Relaxed structures: P-6m2 WC(10-10) on P-3m1 SrZn2P2(0001)

5 cells of WC(10-10) on 3 of SrZn2P2(0001), with [1-213] along [11-20]; the film is strained by +4.6% and −0.1% in the plane and −1.4% along its normal. The learned potential PET-MAD placed the film on the substrate, for up to three pairs of terminations. DFT then relaxed up to 6 Å on each side of the interface, with the rest of the substrate held and the rest of the film rigid, and the same atoms of each slab alone.

The interface (25 C, 24 P, 12 Sr, 25 W and 24 Zn atoms), relaxed in r2SCAN+rVV10:
110
Lattice="4.0681 0 0 -2.034 10.5691 0 0 0 51.84" pbc="T T F"
Zn 2.032 1.176 6.532
Zn -0.002 4.699 6.532
Zn 2.032 8.222 6.532
P -0.003 2.349 6.879
P 2.031 5.872 6.879
P -0.003 9.395 6.879
Sr 4.066 0.001 8.945
Sr 2.032 3.524 8.945
Sr -0.002 7.047 8.945
P 2.033 1.174 10.88
P -0.001 4.697 10.88
P 2.033 8.22 10.88
Zn 0 2.349 11.544
Zn 2.034 5.872 11.544
Zn 0 9.395 11.544
Zn 2.034 1.174 13.387
Zn 0 4.697 13.387
Zn 2.034 8.22 13.387
P 0 2.349 14.054
P 2.034 5.872 14.054
P 0 9.395 14.054
Sr 0 0 16.005
Sr 2.034 3.523 16.005
Sr 0 7.046 16.005
P 2.034 1.174 17.956
P 0 4.697 17.956
P 2.034 8.22 17.956
Zn 0 2.349 18.623
Zn 2.034 5.872 18.623
Zn 0 9.395 18.623
Zn 2.034 1.174 20.466
Zn 0 4.697 20.466
Zn 2.034 8.22 20.466
P 0 2.349 21.133
P 2.034 5.872 21.133
P 0 9.395 21.133
Sr 0 0 23.084
Sr 2.034 3.523 23.084
Sr 0 7.046 23.084
P 2.034 1.174 25.035
P 0 4.697 25.035
P 2.034 8.22 25.035
Zn 0 2.349 25.702
Zn 2.034 5.872 25.702
Zn 0 9.395 25.702
Zn 2.034 1.174 27.545
Zn 0 4.697 27.545
Zn 2.034 8.22 27.545
P 2.04 5.853 28.144
P 0.007 2.318 28.239
P 0.005 9.434 28.255
Sr 0.022 7.025 30.011
Sr 2.062 3.542 30.125
Sr -2.013 10.559 30.378
P 0.039 4.755 31.86
P 2.065 8.063 31.887
Zn 2.073 5.775 32.686
P 2.102 1.234 32.794
Zn 0.077 2.656 32.807
Zn 0.029 8.591 32.9
C 2.11 1.327 34.643
C 2.114 5.582 34.741
C 0.074 3.415 34.767
C 0.087 7.739 34.788
C 2.122 9.838 34.887
W 0.077 1.352 35.43
W 2.115 3.493 35.431
W 0.086 5.592 35.407
W 2.126 7.687 35.446
W 0.083 9.789 35.461
C 3.128 0.308 37.123
C 1.108 2.408 37.103
C 3.138 4.528 37.087
C 1.098 6.636 37.093
C -0.943 8.741 37.127
W 1.101 0.304 37.938
W 3.137 2.412 37.926
W 1.105 4.525 37.922
W -0.936 6.636 37.927
W 1.092 8.752 37.941
C 2.119 1.353 39.598
C 0.085 3.466 39.598
C 2.119 5.58 39.598
C 0.085 7.694 39.598
C 2.119 9.808 39.598
W 0.083 1.355 40.422
W 2.117 3.469 40.422
W 0.083 5.583 40.422
W 2.117 7.697 40.422
W 0.083 9.811 40.422
C 3.132 0.296 42.074
C 1.098 2.41 42.074
C 3.132 4.524 42.074
C 1.098 6.638 42.074
C -0.936 8.752 42.074
W 1.099 0.301 42.919
W 3.133 2.414 42.919
W 1.099 4.528 42.919
W -0.935 6.642 42.919
W 1.099 8.756 42.919
C 2.115 1.357 44.618
C 0.081 3.471 44.618
C 2.115 5.585 44.618
C 0.081 7.698 44.618
C 2.115 9.812 44.618
W 0.082 1.359 45.302
W 2.116 3.472 45.302
W 0.082 5.586 45.302
W 2.116 7.7 45.302
W 0.082 9.814 45.302

The strained slab of P-6m2 WC(10-10) alone (25 C and 25 W atoms), relaxed in r2SCAN+rVV10:
50
Lattice="4.0681 0 0 -2.034 10.5691 0 0 0 24" pbc="T T F"
C 2.457 1.256 6.776
C 0.423 3.37 6.775
C 2.457 5.484 6.775
C 0.423 7.598 6.775
C -1.611 9.712 6.776
W 0.424 1.256 7.35
W 2.458 3.37 7.35
W 0.424 5.484 7.35
W 2.458 7.598 7.35
W 0.423 9.712 7.35
C 3.474 0.2 9.049
C 1.44 2.313 9.049
C -0.594 4.427 9.049
C 1.44 6.541 9.049
C -0.594 8.655 9.049
W 1.44 0.199 9.861
W 3.474 2.313 9.861
W 1.44 4.427 9.861
W -0.593 6.541 9.861
W 1.44 8.655 9.861
C 2.458 1.255 11.525
C 0.424 3.369 11.525
C 2.458 5.483 11.525
C 0.424 7.596 11.525
C -1.61 9.71 11.525
W 0.422 1.258 12.349
W 2.456 3.372 12.349
W 0.422 5.486 12.349
W 2.456 7.599 12.349
W 0.422 9.713 12.349
C 3.471 0.199 14.001
C 1.437 2.312 14.001
C -0.597 4.426 14.001
C 1.437 6.54 14.001
C -0.597 8.654 14.001
W 1.438 0.203 14.846
W 3.472 2.317 14.846
W 1.438 4.431 14.846
W -0.596 6.545 14.846
W 1.438 8.658 14.846
C 2.454 1.259 16.545
C 0.42 3.373 16.545
C 2.454 5.487 16.545
C 0.42 7.601 16.545
C -1.614 9.715 16.545
W 0.421 1.261 17.229
W 2.455 3.375 17.229
W 0.421 5.489 17.229
W 2.455 7.603 17.229
W 0.421 9.716 17.229
